Relaxed crystal structures

BeZnSi2P4 (C2), relaxed in r2SCAN:
{"group": "C2", "cell": {"a": 11.604, "b": 5.246, "c": 10.469, "beta": 116.83}, "sites": [["Be", "4c", 0.1224, 0, 0.1839], ["Zn", "4c", 0.1276, -0.0027, 0.6911], ["Si", "4c", 0.1269, 0.4985, 0.4364], ["Si", "4c", 0.1235, 0.5005, 0.9387], ["P", "2a", 0, 0.2397, 0], ["P", "2b", 0, 0.2639, 0.5], ["P", "4c", 0.0074, 0.7474, 0.2464], ["P", "4c", 0.2427, 0.7676, 0.1194], ["P", "4c", 0.2575, 0.7313, 0.6287]]}
